Relaxed structures from a DFT study of interstitial H in amorphous Ga-Zn oxide (Ga:Zn = 1:1)

They can include metastable forms and reference structures, such as a clean host or a free molecule. Learned potentials proposed many of the starting structures, and made any amorphous part.

A periodic cell (Ga36HO90Zn36, charge -1), relaxed in HSE06:
163
Lattice="12.6973 0 0 0 12.6973 0 0 0 12.6973" pbc="T T T"
O 5.398 1.025 0.127
O 8.029 0.975 0.074
Zn 7.054 7.304 0.088
O 0.45 7.194 0.266
Zn 6.694 2.458 0.468
Zn 3.604 1.069 0.765
O 2.897 11.953 0.94
Ga 0.613 5.453 0.993
O 7.184 11.279 0.957
Zn 11.971 8.765 1.239
O 10.291 12.323 1.284
Ga 11.291 1.29 1.542
O 5.838 6.192 1.535
O 7.832 8.438 1.461
Zn 1.046 11.833 1.455
Ga 8.444 12.57 1.5
Zn 10.105 4.596 1.681
O 0.369 0.969 1.818
O 3.073 8.1 1.772
O 0.561 10.004 2.024
O 7.108 3.366 2.137
Ga 6.896 9.831 2.146
O 1.934 4.86 2.202
O 11.872 5.368 2.177
O 10.483 2.764 2.375
O 8.711 5.78 2.426
O 10.737 7.986 2.548
O 3.557 1.786 2.583
Ga 6.959 5.149 2.561
Zn 4.676 7.388 2.636
Ga 8.95 7.614 2.646
Zn 2.266 3.103 2.842
Ga 1.81 8.915 2.768
O 7.917 0.687 3.041
O 5.52 9.086 3.087
Ga 11.766 6.727 3.397
O 0.827 7.406 3.382
O 7.988 10.592 3.39
Ga 7.484 2.369 3.616
Ga 1.984 5.978 3.668
Zn 0.503 0.981 3.783
O 4.955 11.925 3.758
Ga 3.678 0.515 3.899
O 11.277 0.754 3.901
Zn 6.827 12.115 4.003
O 1.968 12.412 3.976
O 3.681 6.397 4.134
Ga 10.479 2.399 4.196
O 6.425 5.221 4.301
O 2.55 9.632 4.294
Zn 4.472 10.12 4.324
O 8.406 7.978 4.433
O 1.485 2.495 4.526
O 8.822 2.918 4.749
O 6.201 2.229 4.916
Ga 1.563 10.965 5
Zn 10.795 11.95 5.002
O 1.066 5.272 5.085
O 11.228 6.509 5.105
Ga 8.255 9.854 5.074
Zn 7.225 6.583 5.373
O 10.055 10.141 5.399
O 11.487 3.273 5.528
O 12.521 10.945 5.478
Zn 5.664 3.973 5.555
O 3.898 0.985 5.698
Ga 0.617 3.611 5.667
O 7.372 11.472 5.748
Zn 9.764 7.497 5.892
Ga 3.886 6.423 5.967
O 9.833 0.493 6.221
Zn 0.333 6.712 6.221
Zn 5.653 0.935 6.304
O 5.532 7.213 6.261
O 4.617 9.936 6.347
Zn 10.498 4.889 6.459
O 8.755 5.946 6.488
Zn 2.265 1.033 6.568
Zn 8.065 2.729 6.597
Ga 11.461 9.689 6.556
O 2.369 7.085 6.708
O 4.181 4.711 6.755
O 7.64 8.972 6.772
O 2.069 11.485 6.774
O 0.354 0.879 6.871
Ga 8.396 12.37 6.962
Zn 11.013 1.745 7.059
O 12.687 8.432 7.104
Ga 5.836 8.803 7.11
O 6.726 3.986 7.348
O 7.181 1.041 7.453
O 9.717 3.301 7.5
O 0.975 3.565 7.485
Ga 0.329 11.864 7.517
O 10.202 8.438 7.631
Ga 3.475 10.611 7.601
O 11.754 5.905 7.702
O 11.413 11.07 7.784
Zn 8.016 5.494 8.162
Ga 8.725 9.377 8.233
Zn 2.774 3.546 8.339
Ga 5.352 4.84 8.258
O 8.669 11.221 8.321
Ga 2.289 7.679 8.41
O 2.624 1.556 8.481
Ga 11.737 7.634 8.637
O 4.457 11.772 8.629
H 11.422 1.538 8.684
Zn 0.407 1.988 8.671
O 2.556 9.46 8.668
O 6.359 6.233 8.867
Zn 0.046 4.875 8.973
O 5.731 9.048 8.957
O 3.754 6.891 9.246
Ga 9.701 3.293 9.322
O 0.571 11.742 9.443
Ga 3.716 0.506 9.518
Zn 7.034 1.124 9.458
O 0.914 6.95 9.455
O 4.278 4.096 9.555
Zn 11.362 10.894 9.68
O 8.804 4.836 9.769
O 8.771 1.852 9.931
O 1.647 4.262 9.947
Ga 5.421 7.451 9.871
O 12.185 9.129 9.945
Zn 5.578 10.733 9.908
O 5.188 1.53 9.953
O 11.383 3.725 10.011
O 8.652 9.261 10.052
Zn 1.303 9.903 10.083
Zn 8.564 11.184 10.294
Zn 2.84 5.702 10.426
O 10.919 6.92 10.36
O 6.941 12.106 10.541
O 0.638 1.78 10.656
O 2.771 12.402 10.918
Ga 0.935 0.03 10.981
Ga 4.732 2.947 11.028
O 10.241 11.878 10.975
Ga 9.641 5.735 11.11
Zn 12.62 7.53 11.158
Ga 1.626 3.152 11.406
Zn 9.773 8.481 11.396
Zn 9.493 1.074 11.507
O 5.533 7.265 11.647
O 2.32 9.493 11.692
Ga 11.488 3.404 11.821
O 5.051 10.836 11.792
O 3.194 2.544 12.018
O 8.746 6.983 12.027
O 5.817 3.89 12.112
Ga 3.279 10.987 12.157
O 2.986 5.935 12.285
O 0.112 11.795 12.31
Ga 6.253 12.221 12.303
O 11.038 1.767 12.438
O 10.225 4.577 12.426
O 0.416 3.997 12.533
Zn 4.872 5.559 12.595
O 10.824 9.543 12.616
Ga 11.046 11.337 12.565
Zn 2.56 7.799 12.651

A periodic cell (Ga36HO90Zn36, charge +1), relaxed in r2SCAN:
163
Lattice="12.6973 0 0 0 12.6973 0 0 0 12.6973" pbc="T T T"
O 8.131 1.085 0.131
Zn 7.088 7.335 0.082
O 5.48 1.017 0.184
O 0.449 7.232 0.239
Zn 6.754 2.49 0.442
Zn 3.702 1.079 0.798
O 2.951 11.98 0.937
Ga 0.567 5.492 0.954
O 7.255 11.321 1.003
Zn 11.993 8.752 1.238
O 10.366 12.398 1.36
Ga 11.368 1.389 1.468
Zn 10.072 4.654 1.494
O 5.84 6.221 1.55
O 7.854 8.462 1.465
Ga 8.501 12.658 1.535
Zn 1.215 11.72 1.655
O 3.097 8.143 1.792
O 0.475 1.443 1.935
O 1.847 4.724 2.113
O 11.805 5.376 2.102
O 0.57 9.939 2.1
Zn 1.858 2.817 2.228
O 10.444 2.826 2.247
O 6.988 3.347 2.182
Ga 6.906 9.845 2.174
O 8.704 5.744 2.424
O 3.419 1.796 2.6
Ga 6.92 5.15 2.571
Zn 4.679 7.405 2.645
Ga 8.957 7.596 2.643
O 10.744 7.995 2.56
Ga 1.808 8.832 2.859
O 7.974 0.714 3.13
O 5.557 9.067 3.156
Ga 11.771 6.699 3.369
O 0.874 7.264 3.353
O 7.962 10.617 3.46
O 4.923 11.876 3.519
Ga 7.384 2.357 3.64
Ga 2.024 5.787 3.605
O 1.866 12.286 3.746
Ga 3.614 0.432 3.81
O 11.273 0.843 3.903
Zn 0.499 0.982 3.888
Zn 6.761 12.121 3.943
Ga 10.596 2.556 4.04
O 3.697 6.313 4.095
Zn 4.418 10.137 4.291
O 6.54 5.127 4.371
O 8.413 7.967 4.44
O 2.492 9.628 4.391
O 8.87 3.175 4.589
H 8.756 4.144 4.591
Zn 10.643 11.995 4.894
Ga 1.425 10.978 4.988
O 1.486 2.104 5.101
O 1.118 5.166 5.063
O 11.26 6.469 5.087
Ga 8.156 9.827 5.106
O 6.426 2.193 5.19
O 12.357 10.955 5.278
Zn 7.176 6.644 5.376
O 11.498 3.341 5.47
O 9.893 10.278 5.519
O 3.97 0.661 5.632
Zn 5.686 3.955 5.662
Ga 0.658 3.571 5.77
O 7.109 11.583 5.8
Ga 3.849 6.403 5.937
Zn 9.798 7.475 5.861
O 9.625 0.543 6.091
Zn 0.357 6.716 6.152
O 5.473 7.26 6.227
Zn 5.72 0.499 6.276
O 4.513 10.021 6.328
O 8.776 5.887 6.395
Zn 10.539 4.896 6.505
Ga 11.437 9.781 6.5
Zn 2.388 1.166 6.556
O 2.329 7.075 6.681
Zn 10.9 1.744 6.838
Zn 7.886 2.59 6.775
O 4.188 4.723 6.81
O 7.543 9.01 6.757
O 1.869 11.705 6.783
O 12.616 8.452 7.019
Ga 8.334 12.32 6.985
Ga 5.723 8.867 7.093
O 9.683 3.183 7.428
O 6.745 4.04 7.439
O 12.546 1.087 7.516
Ga 3.357 10.76 7.54
O 7.115 0.944 7.593
O 1.003 3.716 7.569
O 10.126 8.419 7.598
O 11.747 5.935 7.697
O 11.444 11.074 7.819
Ga 0.276 12.038 7.809
Zn 8.038 5.551 8.102
Ga 8.66 9.344 8.24
Zn 2.845 3.647 8.318
Ga 5.376 4.938 8.321
O 8.676 11.19 8.342
O 2.635 1.629 8.434
Ga 2.314 7.744 8.366
Ga 11.668 7.682 8.572
O 2.463 9.554 8.584
O 4.411 11.846 8.595
Zn 0.474 2.264 8.903
O 6.426 6.337 8.859
O 5.735 9.131 8.944
Zn 0.164 5.029 8.951
O 3.802 6.97 9.201
Ga 9.694 3.269 9.268
Ga 3.703 0.579 9.524
Zn 7.019 1.122 9.545
O 0.997 6.956 9.453
O 4.304 4.177 9.607
O 8.893 4.861 9.666
Zn 11.278 10.825 9.722
O 0.492 11.756 9.673
O 11.497 3.453 9.794
O 8.801 1.825 9.911
Ga 5.462 7.537 9.877
O 12.181 9.107 9.894
Zn 5.551 10.811 9.88
O 5.178 1.568 10.014
O 1.688 4.301 9.984
O 8.668 9.232 10.076
Zn 1.286 9.909 10.095
O 10.948 6.909 10.319
Zn 8.562 11.156 10.333
Zn 2.84 5.823 10.411
O 6.958 12.109 10.593
O 0.738 1.837 10.793
O 2.792 12.45 10.94
O 10.249 11.868 11.032
Ga 4.782 3.023 11.057
Ga 9.652 5.758 11.055
Zn 12.64 7.538 11.116
Ga 0.96 0.075 11.168
Zn 9.799 8.495 11.444
Zn 9.518 1.073 11.5
Ga 1.74 3.256 11.484
Ga 11.575 3.334 11.666
O 5.57 7.298 11.651
O 2.301 9.519 11.694
O 5.065 10.811 11.791
O 3.282 2.629 12.133
O 5.903 3.951 12.124
O 8.82 6.961 12.096
Ga 3.294 10.999 12.147
O 10.267 4.493 12.251
O 3.003 5.977 12.284
Ga 6.252 12.174 12.35
O 11.128 1.722 12.357
O 0.404 4.034 12.498
Zn 4.888 5.598 12.592
O 10.89 9.575 12.607
Ga 11.09 11.379 12.638
O 0.149 11.966 12.602
Zn 2.553 7.833 12.677

A periodic cell (Ga36HO90Zn36, charge +1), relaxed in HSE06:
163
Lattice="12.6973 0 0 0 12.6973 0 0 0 12.6973" pbc="T T T"
O 8.131 1.088 0.127
Zn 7.094 7.329 0.087
O 5.489 0.997 0.202
O 0.44 7.222 0.234
Zn 6.742 2.486 0.444
Zn 3.712 1.071 0.806
O 2.951 11.973 0.927
Ga 0.561 5.494 0.955
O 7.261 11.319 1.008
Zn 11.979 8.744 1.238
O 10.363 12.415 1.352
Ga 11.369 1.406 1.471
Zn 10.074 4.656 1.499
O 5.842 6.218 1.548
O 7.858 8.46 1.472
Ga 8.499 12.668 1.525
Zn 1.228 11.675 1.641
O 3.076 8.136 1.809
O 0.464 1.491 1.944
O 1.842 4.742 2.117
O 11.807 5.381 2.106
O 0.563 9.92 2.109
Zn 1.87 2.835 2.228
O 6.982 3.347 2.188
Ga 6.91 9.841 2.171
O 10.443 2.833 2.256
O 8.694 5.748 2.416
O 3.416 1.796 2.603
Ga 6.916 5.147 2.569
Zn 4.672 7.403 2.637
Ga 8.953 7.592 2.649
O 10.738 7.981 2.565
Ga 1.796 8.823 2.88
O 7.963 0.716 3.114
O 5.543 9.078 3.127
Ga 11.768 6.694 3.375
O 0.864 7.263 3.38
O 7.949 10.604 3.469
O 4.913 11.888 3.531
Ga 7.387 2.355 3.638
Ga 2.018 5.79 3.614
Ga 3.609 0.441 3.819
O 1.866 12.289 3.751
O 11.274 0.847 3.901
Zn 0.502 0.988 3.874
Zn 6.76 12.116 3.928
Ga 10.598 2.553 4.043
O 3.687 6.314 4.099
Zn 4.412 10.141 4.281
O 6.535 5.136 4.363
O 8.41 7.964 4.442
O 2.482 9.639 4.393
O 8.873 3.173 4.58
H 8.757 4.136 4.578
Zn 10.648 11.995 4.893
Ga 1.425 10.989 4.993
O 1.47 2.101 5.113
O 1.113 5.158 5.064
O 11.256 6.463 5.088
Ga 8.168 9.821 5.104
O 6.43 2.199 5.183
O 12.36 10.956 5.28
Zn 7.176 6.635 5.384
O 11.497 3.336 5.472
O 9.902 10.266 5.511
O 3.971 0.684 5.631
Zn 5.683 3.958 5.652
Ga 0.654 3.569 5.777
O 7.102 11.616 5.793
Ga 3.85 6.409 5.935
Zn 9.792 7.468 5.857
O 9.634 0.536 6.091
Zn 0.356 6.719 6.154
O 5.471 7.269 6.226
Zn 5.729 0.508 6.261
O 4.51 10.022 6.331
O 8.777 5.886 6.406
Zn 10.541 4.898 6.51
Ga 11.443 9.791 6.497
Zn 2.387 1.163 6.558
O 2.331 7.077 6.681
Zn 10.899 1.743 6.841
Zn 7.878 2.605 6.79
O 4.191 4.734 6.797
O 7.536 9.039 6.75
O 1.864 11.696 6.792
O 12.591 8.447 7.02
Ga 8.327 12.34 6.975
Ga 5.722 8.873 7.092
O 9.685 3.182 7.441
O 6.732 4.051 7.43
O 12.535 1.079 7.543
Ga 3.354 10.751 7.542
O 7.119 0.959 7.599
O 1.001 3.714 7.571
O 10.106 8.421 7.592
O 11.754 5.947 7.707
O 11.455 11.065 7.825
Ga 0.277 12.039 7.822
Zn 8.034 5.534 8.112
Ga 8.659 9.369 8.227
Zn 2.845 3.632 8.329
Ga 5.364 4.952 8.311
O 8.674 11.207 8.323
O 2.637 1.618 8.437
Ga 2.338 7.726 8.368
Ga 11.623 7.69 8.56
O 2.471 9.533 8.575
O 4.394 11.83 8.609
Zn 0.476 2.267 8.913
O 6.43 6.332 8.851
O 5.741 9.122 8.941
Zn 0.175 5.031 8.951
O 3.827 6.945 9.183
Ga 9.7 3.266 9.277
Ga 3.702 0.572 9.529
O 1.069 6.921 9.497
Zn 7.017 1.121 9.552
O 4.314 4.162 9.588
O 8.905 4.856 9.671
Zn 11.299 10.807 9.728
O 0.5 11.739 9.679
O 11.498 3.454 9.805
O 8.802 1.832 9.92
Ga 5.471 7.527 9.869
O 12.197 9.08 9.877
Zn 5.553 10.803 9.882
O 5.171 1.557 10.027
O 1.695 4.27 9.983
O 8.7 9.264 10.057
Zn 1.301 9.892 10.085
O 10.947 6.908 10.306
Zn 8.579 11.186 10.311
Zn 2.797 5.841 10.406
O 6.959 12.102 10.597
O 0.737 1.821 10.802
O 2.788 12.443 10.939
Ga 4.771 3.026 11.046
O 10.266 11.87 11.03
Ga 9.655 5.764 11.052
Zn 12.644 7.514 11.099
Ga 0.962 0.063 11.171
Zn 9.79 8.506 11.442
Zn 9.526 1.081 11.506
Ga 1.736 3.238 11.484
O 5.589 7.297 11.638
Ga 11.576 3.351 11.672
O 2.305 9.522 11.696
O 5.067 10.809 11.793
O 3.28 2.624 12.128
O 5.892 3.94 12.115
O 8.817 6.971 12.073
Ga 3.3 10.997 12.14
O 10.278 4.515 12.252
O 3.016 5.991 12.27
O 11.126 1.746 12.366
Ga 6.256 12.163 12.351
O 0.411 4.044 12.489
Zn 4.895 5.603 12.578
O 10.893 9.586 12.603
Ga 11.088 11.388 12.642
O 0.145 11.972 12.608
Zn 2.547 7.835 12.692

A periodic cell (Ga36HO90Zn36, charge +1), relaxed in r2SCAN:
163
Lattice="12.6973 0 0 0 12.6973 0 0 0 12.6973" pbc="T T T"
Ga 11.127 11.609 0.011
O 5.453 1.08 0.078
O 8.054 1.056 0.061
Zn 6.984 7.114 0.116
O 0.436 7.297 0.17
Zn 6.709 2.536 0.444
Zn 3.695 1.092 0.756
Ga 0.596 5.556 0.907
O 7.305 11.327 0.887
O 3.031 11.959 0.959
Zn 12.019 8.78 1.117
O 7.959 8.559 1.259
O 10.348 12.506 1.421
Zn 10.059 4.707 1.522
O 5.821 6.21 1.504
Ga 8.478 12.687 1.51
Ga 11.324 1.534 1.597
Zn 1.3 11.673 1.66
O 3.079 8.127 1.768
O 0.452 1.626 1.935
O 11.82 5.449 2.042
O 0.574 9.924 2.047
O 7.071 3.388 2.14
O 1.884 4.803 2.063
Ga 6.916 9.89 2.069
Zn 1.896 2.896 2.183
O 10.325 2.926 2.336
O 8.648 5.87 2.292
O 10.732 8.059 2.439
O 3.42 1.816 2.56
Ga 6.929 5.164 2.567
Zn 4.666 7.402 2.62
Ga 8.946 7.678 2.621
Ga 1.809 8.839 2.845
O 5.588 9.073 3.035
O 7.888 0.718 3.064
Ga 11.743 6.767 3.307
O 0.856 7.302 3.375
O 7.994 10.603 3.367
O 4.923 11.872 3.473
Ga 7.398 2.393 3.635
Ga 2.009 5.818 3.59
O 1.855 12.325 3.674
Ga 3.632 0.451 3.767
O 11.256 0.878 3.797
Zn 0.496 1.054 3.832
Zn 6.754 12.108 3.912
Ga 10.398 2.519 4.13
O 3.681 6.357 4.061
Zn 4.466 10.13 4.25
O 6.411 5.226 4.309
O 2.524 9.675 4.342
O 8.38 7.999 4.393
O 8.747 2.947 4.773
Zn 10.7 11.981 4.779
O 6.086 2.219 4.908
O 1.087 5.127 5.004
O 11.188 6.528 5.005
Ga 1.477 11.04 4.956
O 1.469 2.08 5.122
Ga 8.175 9.859 5.07
O 12.395 10.95 5.179
Zn 7.197 6.611 5.36
O 9.964 10.207 5.433
O 11.471 3.308 5.46
O 3.912 0.533 5.624
Zn 5.636 3.972 5.569
O 7.216 11.501 5.707
Ga 0.618 3.551 5.756
Ga 3.885 6.43 5.898
Zn 9.759 7.515 5.882
O 9.799 0.408 6.113
Zn 0.347 6.649 6.073
Zn 5.67 0.759 6.196
O 5.506 7.276 6.22
Ga 11.526 9.721 6.302
O 4.569 10.005 6.304
Zn 10.473 4.878 6.368
O 8.757 5.928 6.41
Zn 2.366 1.148 6.555
Zn 8.003 2.744 6.608
O 2.333 7.087 6.587
O 4.176 4.743 6.761
O 7.62 9.017 6.778
O 1.859 11.689 6.768
Zn 10.911 1.762 6.853
O 12.578 8.369 6.927
Ga 8.341 12.356 6.879
Ga 5.798 8.873 7.09
O 7.163 1.048 7.404
O 6.731 4.031 7.358
O 9.745 3.208 7.459
Ga 3.387 10.764 7.483
O 12.499 1.017 7.587
O 0.968 3.667 7.555
O 11.766 5.857 7.558
O 10.085 8.36 7.685
O 11.66 10.787 7.869
Ga 0.333 12.03 7.922
Zn 8.029 5.555 8.103
Zn 2.802 3.631 8.309
Ga 5.362 4.918 8.262
Ga 2.338 7.735 8.273
Ga 8.698 9.398 8.306
O 8.684 11.239 8.26
O 2.621 1.603 8.425
Ga 11.637 7.548 8.473
O 2.477 9.54 8.504
H 11.97 10.124 8.541
O 4.402 11.818 8.601
Zn 0.448 2.246 8.924
Zn 0.075 4.981 8.943
O 6.411 6.293 8.865
O 5.875 9.11 8.958
O 3.812 6.983 9.142
Ga 9.691 3.307 9.281
Zn 7.004 1.221 9.391
O 1.06 6.9 9.355
Ga 3.712 0.572 9.509
O 4.273 4.188 9.561
O 8.881 4.891 9.676
O 0.683 11.721 9.688
O 11.482 3.453 9.838
O 12.28 9.052 9.778
Zn 5.61 10.815 9.842
O 5.178 1.62 9.915
O 8.79 1.838 9.886
Ga 5.453 7.512 9.861
O 1.65 4.276 9.954
Zn 1.381 9.917 10.075
O 11.153 6.669 10.164
O 8.98 9.51 10.213
Zn 8.704 11.549 10.166
Zn 2.801 5.823 10.324
Zn 10.876 10.041 10.513
O 6.965 12.197 10.456
O 0.715 1.815 10.808
Ga 4.759 3.028 11.019
Ga 9.692 5.884 10.988
Zn 0.038 7.404 11.004
O 2.875 12.537 11.014
O 10.35 11.989 11.065
Ga 1.015 0.067 11.172
Zn 9.52 1.189 11.522
Ga 1.702 3.252 11.466
O 5.476 7.299 11.644
Ga 11.523 3.439 11.713
O 2.389 9.561 11.67
O 5.16 10.866 11.754
O 8.647 7.038 11.882
O 3.262 2.672 12.118
O 5.854 3.985 12.094
Ga 3.396 11.034 12.137
O 2.912 5.996 12.217
Zn 9.104 8.835 12.201
Ga 6.34 12.288 12.248
O 10.245 4.645 12.259
O 11.065 1.85 12.461
O 0.397 4.095 12.47
Zn 4.772 5.573 12.555
Zn 2.599 7.874 12.628
O 10.817 9.75 12.576
O 0.216 12.005 12.647

A periodic cell (Ga36HO90Zn36, charge +1), relaxed in HSE06:
163
Lattice="12.6973 0 0 0 12.6973 0 0 0 12.6973" pbc="T T T"
Ga 11.123 11.616 0.015
O 5.459 1.069 0.086
O 8.052 1.056 0.06
Zn 7.001 7.116 0.11
O 0.43 7.289 0.166
Zn 6.703 2.537 0.442
Zn 3.708 1.088 0.768
Ga 0.585 5.556 0.912
O 7.303 11.329 0.89
O 3.028 11.957 0.95
Zn 12.015 8.781 1.122
O 7.967 8.563 1.257
O 10.342 12.52 1.413
Zn 10.059 4.711 1.523
O 5.83 6.213 1.497
Ga 8.473 12.692 1.503
Ga 11.323 1.546 1.597
Zn 1.307 11.652 1.654
O 3.066 8.126 1.782
O 0.44 1.655 1.946
O 11.817 5.459 2.046
O 7.068 3.392 2.143
O 1.873 4.816 2.069
O 0.576 9.914 2.056
Ga 6.922 9.886 2.065
Zn 1.901 2.907 2.191
O 10.33 2.931 2.342
O 8.643 5.878 2.285
O 10.73 8.053 2.443
O 3.414 1.816 2.566
Ga 6.931 5.166 2.561
Zn 4.665 7.402 2.612
Ga 8.946 7.68 2.621
Ga 1.803 8.833 2.863
O 5.58 9.085 3.013
O 7.875 0.719 3.051
Ga 11.742 6.768 3.312
O 0.851 7.301 3.392
O 7.993 10.592 3.365
O 4.918 11.886 3.496
Ga 7.4 2.39 3.629
Ga 2.005 5.82 3.597
O 1.854 12.328 3.684
Ga 3.626 0.46 3.779
O 11.251 0.879 3.798
Zn 0.492 1.056 3.827
Zn 6.76 12.099 3.904
Ga 10.401 2.516 4.129
O 3.675 6.358 4.062
Zn 4.463 10.135 4.244
O 6.416 5.239 4.297
O 2.518 9.685 4.345
O 8.379 8.003 4.389
O 8.748 2.928 4.769
Zn 10.705 11.978 4.785
O 6.092 2.228 4.902
O 1.086 5.12 5.006
O 11.187 6.53 5.004
Ga 1.478 11.047 4.963
O 1.447 2.08 5.133
Ga 8.188 9.861 5.069
O 12.4 10.95 5.188
Zn 7.197 6.615 5.36
O 9.978 10.188 5.428
O 11.467 3.304 5.463
Zn 5.637 3.985 5.55
O 3.906 0.563 5.627
O 7.237 11.496 5.696
Ga 0.611 3.552 5.763
Ga 3.889 6.441 5.894
Zn 9.754 7.51 5.879
O 9.799 0.401 6.115
Zn 0.347 6.65 6.072
Zn 5.663 0.792 6.198
O 5.505 7.293 6.211
Ga 11.536 9.723 6.305
O 4.572 10.011 6.311
Zn 10.473 4.879 6.373
O 8.755 5.928 6.416
Zn 2.353 1.145 6.558
Zn 8.007 2.744 6.607
O 2.34 7.089 6.587
O 4.186 4.756 6.742
O 7.624 9.027 6.782
O 1.858 11.684 6.778
Zn 10.909 1.755 6.852
O 12.573 8.366 6.928
Ga 8.338 12.357 6.873
Ga 5.804 8.88 7.088
O 6.725 4.023 7.349
O 7.164 1.042 7.404
O 9.745 3.203 7.468
Ga 3.386 10.755 7.489
O 12.487 1.004 7.611
O 0.962 3.659 7.56
O 11.771 5.861 7.557
O 10.089 8.36 7.68
O 11.677 10.772 7.877
Ga 0.335 12.026 7.936
Zn 8.019 5.537 8.107
Ga 5.354 4.91 8.245
O 8.697 11.244 8.25
Zn 2.791 3.611 8.328
Ga 2.342 7.726 8.272
Ga 8.717 9.409 8.293
O 2.62 1.591 8.43
Ga 11.632 7.548 8.466
O 2.475 9.529 8.498
H 11.99 10.105 8.539
O 4.387 11.807 8.615
O 6.398 6.283 8.846
Zn 0.431 2.245 8.935
Zn 0.077 4.984 8.942
O 5.864 9.103 8.954
O 3.812 6.979 9.14
Ga 9.69 3.305 9.285
Zn 7.002 1.215 9.395
O 1.075 6.892 9.363
Ga 3.709 0.565 9.514
O 4.277 4.174 9.542
O 8.89 4.889 9.677
O 0.675 11.715 9.7
O 11.478 3.451 9.845
Ga 5.454 7.501 9.846
O 12.282 9.045 9.776
Zn 5.607 10.807 9.846
O 5.171 1.611 9.921
O 8.786 1.847 9.895
O 1.651 4.266 9.957
Zn 1.389 9.912 10.072
O 11.154 6.663 10.151
O 8.994 9.515 10.197
Zn 8.706 11.544 10.155
Zn 2.785 5.829 10.323
Zn 10.888 10.054 10.51
O 6.968 12.188 10.461
O 0.715 1.809 10.817
Ga 4.75 3.027 11.009
Ga 9.698 5.884 10.984
Zn 0.028 7.4 10.998
O 2.866 12.528 11.009
O 10.343 11.991 11.074
Ga 1.013 0.064 11.177
Zn 9.521 1.193 11.529
Ga 1.698 3.246 11.466
O 5.507 7.29 11.624
Ga 11.526 3.448 11.717
O 2.39 9.565 11.673
O 5.157 10.87 11.755
O 8.668 7.045 11.879
O 3.259 2.667 12.107
O 5.847 3.975 12.081
Ga 3.396 11.035 12.134
O 2.93 6.01 12.208
Zn 9.112 8.842 12.19
Ga 6.341 12.283 12.248
O 10.254 4.654 12.257
O 11.061 1.866 12.467
O 0.401 4.104 12.463
Zn 4.788 5.581 12.542
Zn 2.591 7.876 12.645
O 10.825 9.759 12.572
O 0.209 12.015 12.653
